Relaxed surfaces of Sc2Hf5NbN8 (P-3m1)

Miller indices refer to the conventional cell with roughly a = 6.3 Å, c = 10.7 Å. A slab's termination, or an adsorbate's site, needn't be the most stable one. Unless it was free, the lattice is the bulk crystal's, which may come from another functional.

A (10-10) slab (20 Hf, 32 N, 4 Nb and 8 Sc atoms), relaxed in RPBE with the first 32 atoms held:
64
Lattice="6.3669 0 0 0 10.7105 0 0 0 26.9467" pbc="T T F"
Nb 0 2.683 11.176
Hf 3.183 2.656 11.176
N 0 6.623 11.176
N 3.183 6.631 11.17
N 0 9.405 11.176
N 3.183 9.393 11.178
Sc 1.592 0 12.095
Sc 4.775 0 12.095
Hf 1.592 5.355 12.095
Hf 4.775 5.355 12.095
N 0 1.317 13.012
N 3.183 1.306 13.014
N 0 4.079 13.019
N 3.183 4.088 13.014
Nb 3.183 8.027 13.014
Hf 0 8.055 13.014
Hf 1.592 2.656 13.933
Hf 4.775 2.656 13.933
N 1.587 6.631 13.936
N 4.78 6.631 13.936
N 1.593 9.393 13.932
N 4.774 9.393 13.932
Sc 0 0 14.852
Sc 3.183 0 14.852
Hf 0 5.355 14.852
Hf 3.183 5.355 14.852
N 1.593 1.317 15.772
N 4.774 1.317 15.772
N 1.587 4.079 15.768
N 4.78 4.079 15.768
Hf 1.592 8.055 15.771
Hf 4.775 8.055 15.771
Hf 3.183 8.065 7.707
Nb 0 8.064 7.818
N 1.594 6.619 8.352
N 4.773 6.619 8.352
N 1.578 9.43 8.42
N 4.789 9.43 8.42
Sc 0 0.015 9.423
Hf 0 5.451 9.389
Hf 3.183 5.458 9.393
Sc 3.183 10.704 9.425
N 1.584 4.13 10.235
N 4.783 4.13 10.235
N 1.581 1.31 10.31
N 4.785 1.31 10.31
Hf 1.608 8.063 10.292
Hf 4.759 8.063 10.292
N 0 9.435 16.646
N 3.183 9.436 16.647
Hf 0 2.656 16.657
Nb 3.183 2.686 16.666
N 0 6.557 16.719
N 3.183 6.563 16.719
Sc 1.598 0.01 17.512
Sc 4.769 0.01 17.512
Hf 1.593 5.249 17.547
Hf 4.773 5.249 17.547
N 3.183 1.277 18.541
N 0 1.288 18.567
N 0 4.1 18.62
N 3.183 4.107 18.616
Hf 1.611 2.621 19.226
Hf 4.756 2.621 19.226

A (10-10) slab with CO added as an adsorbate (1 C, 20 Hf, 32 N, 4 Nb, 1 O and 8 Sc atoms), relaxed in RPBE with the first 48 atoms held:
66
Lattice="6.3669 0 0 0 10.7105 0 0 0 26.9467" pbc="T T F"
Hf 1.611 2.621 6.47
Hf 4.756 2.621 6.47
N 0 1.288 7.13
N 0 4.1 7.077
N 3.183 4.107 7.081
N 3.183 1.277 7.155
Hf 1.593 5.249 8.15
Hf 4.773 5.249 8.15
Sc 1.598 0.01 8.185
Sc 4.769 0.01 8.185
Hf 0 2.656 9.039
Nb 3.183 2.686 9.031
N 0 6.557 8.978
N 3.183 6.563 8.978
N 3.183 9.436 9.05
N 0 9.435 9.05
N 1.593 1.317 9.925
N 4.774 1.317 9.925
N 1.587 4.079 9.929
N 4.78 4.079 9.929
Hf 1.592 8.055 9.926
Hf 4.775 8.055 9.926
Sc 0 0 10.845
Sc 3.183 0 10.845
Hf 0 5.355 10.845
Hf 3.183 5.355 10.845
Hf 1.592 2.656 11.764
Hf 4.775 2.656 11.764
N 1.587 6.631 11.761
N 4.78 6.631 11.761
N 1.593 9.393 11.765
N 4.774 9.393 11.765
N 0 1.317 12.685
N 3.183 1.306 12.683
N 0 4.079 12.677
N 3.183 4.088 12.683
Nb 3.183 8.027 12.683
Hf 0 8.055 12.683
Sc 1.592 0 13.602
Sc 4.775 0 13.602
Hf 1.592 5.355 13.602
Hf 4.775 5.355 13.602
Nb 0 2.683 14.521
Hf 3.183 2.656 14.521
N 0 6.623 14.521
N 3.183 6.631 14.526
N 0 9.405 14.521
N 3.183 9.393 14.519
N 1.578 1.308 15.389
N 4.788 1.305 15.39
Hf 1.615 8.057 15.389
Hf 4.754 8.06 15.412
N 1.58 4.128 15.463
N 4.782 4.129 15.462
Sc 6.364 0.006 16.26
Hf 3.194 5.468 16.305
Hf 6.362 5.464 16.307
Sc 3.191 10.697 16.27
N 1.618 6.607 17.204
N 1.61 9.441 17.21
N 4.76 6.609 17.338
N 4.772 9.4 17.306
Nb 0.102 8.126 17.993
Hf 3.104 8.078 18.065
C 1.275 7.504 19.534
O 2.321 7.186 20.125

A (10-10) slab with CO added as an adsorbate (1 C, 20 Hf, 32 N, 4 Nb, 1 O and 8 Sc atoms), relaxed in RPBE with the first 48 atoms held:
66
Lattice="6.3669 0 0 0 10.7105 0 0 0 26.9467" pbc="T T F"
Hf 1.611 2.621 6.47
Hf 4.756 2.621 6.47
N 0 1.288 7.13
N 0 4.1 7.077
N 3.183 4.107 7.081
N 3.183 1.277 7.155
Hf 1.593 5.249 8.15
Hf 4.773 5.249 8.15
Sc 1.598 0.01 8.185
Sc 4.769 0.01 8.185
Hf 0 2.656 9.039
Nb 3.183 2.686 9.031
N 0 6.557 8.978
N 3.183 6.563 8.978
N 3.183 9.436 9.05
N 0 9.435 9.05
N 1.593 1.317 9.925
N 4.774 1.317 9.925
N 1.587 4.079 9.929
N 4.78 4.079 9.929
Hf 1.592 8.055 9.926
Hf 4.775 8.055 9.926
Sc 0 0 10.845
Sc 3.183 0 10.845
Hf 0 5.355 10.845
Hf 3.183 5.355 10.845
Hf 1.592 2.656 11.764
Hf 4.775 2.656 11.764
N 1.587 6.631 11.761
N 4.78 6.631 11.761
N 1.593 9.393 11.765
N 4.774 9.393 11.765
N 0 1.317 12.685
N 3.183 1.306 12.683
N 0 4.079 12.677
N 3.183 4.088 12.683
Nb 3.183 8.027 12.683
Hf 0 8.055 12.683
Sc 1.592 0 13.602
Sc 4.775 0 13.602
Hf 1.592 5.355 13.602
Hf 4.775 5.355 13.602
Nb 0 2.683 14.521
Hf 3.183 2.656 14.521
N 0 6.623 14.521
N 3.183 6.631 14.526
N 0 9.405 14.521
N 3.183 9.393 14.519
N 1.584 1.303 15.392
N 4.793 1.303 15.392
Hf 1.589 8.063 15.392
Hf 4.779 8.059 15.418
N 1.576 4.13 15.46
N 4.774 4.131 15.46
Sc 0.008 0.011 16.269
Hf 3.187 5.471 16.306
Hf 6.351 5.478 16.31
Sc 3.198 10.692 16.258
N 1.585 6.616 17.213
N 1.62 9.428 17.199
N 4.732 6.609 17.337
N 4.815 9.395 17.299
Nb 0.061 8.072 17.967
Hf 3.09 8.1 18.088
C 1.57 7.499 19.562
O 0.497 6.992 19.923

A (10-10) slab with CO added as an adsorbate (1 C, 20 Hf, 32 N, 4 Nb, 1 O and 8 Sc atoms), relaxed in RPBE with the first 48 atoms held:
66
Lattice="6.3669 0 0 0 10.7105 0 0 0 26.9467" pbc="T T F"
Hf 1.611 2.621 6.47
Hf 4.756 2.621 6.47
N 0 1.288 7.13
N 0 4.1 7.077
N 3.183 4.107 7.081
N 3.183 1.277 7.155
Hf 1.593 5.249 8.15
Hf 4.773 5.249 8.15
Sc 1.598 0.01 8.185
Sc 4.769 0.01 8.185
Hf 0 2.656 9.039
Nb 3.183 2.686 9.031
N 0 6.557 8.978
N 3.183 6.563 8.978
N 3.183 9.436 9.05
N 0 9.435 9.05
N 1.593 1.317 9.925
N 4.774 1.317 9.925
N 1.587 4.079 9.929
N 4.78 4.079 9.929
Hf 1.592 8.055 9.926
Hf 4.775 8.055 9.926
Sc 0 0 10.845
Sc 3.183 0 10.845
Hf 0 5.355 10.845
Hf 3.183 5.355 10.845
Hf 1.592 2.656 11.764
Hf 4.775 2.656 11.764
N 1.587 6.631 11.761
N 4.78 6.631 11.761
N 1.593 9.393 11.765
N 4.774 9.393 11.765
N 0 1.317 12.685
N 3.183 1.306 12.683
N 0 4.079 12.677
N 3.183 4.088 12.683
Nb 3.183 8.027 12.683
Hf 0 8.055 12.683
Sc 1.592 0 13.602
Sc 4.775 0 13.602
Hf 1.592 5.355 13.602
Hf 4.775 5.355 13.602
Nb 0 2.683 14.521
Hf 3.183 2.656 14.521
N 0 6.623 14.521
N 3.183 6.631 14.526
N 0 9.405 14.521
N 3.183 9.393 14.519
N 1.579 1.311 15.383
N 4.789 1.309 15.383
Hf 1.613 8.061 15.409
Hf 4.749 8.062 15.404
N 1.577 4.127 15.461
N 4.787 4.127 15.459
Sc 0.006 0.001 16.27
Hf 0 5.466 16.315
Hf 3.193 5.454 16.296
Sc 3.188 10.706 16.273
N 1.631 6.611 17.228
N 1.624 9.458 17.242
N 4.747 6.615 17.316
N 4.772 9.417 17.286
Nb 0.045 8.113 17.98
Hf 3.131 8.084 17.994
C 0.686 7.153 19.711
O 1.006 6.574 20.692
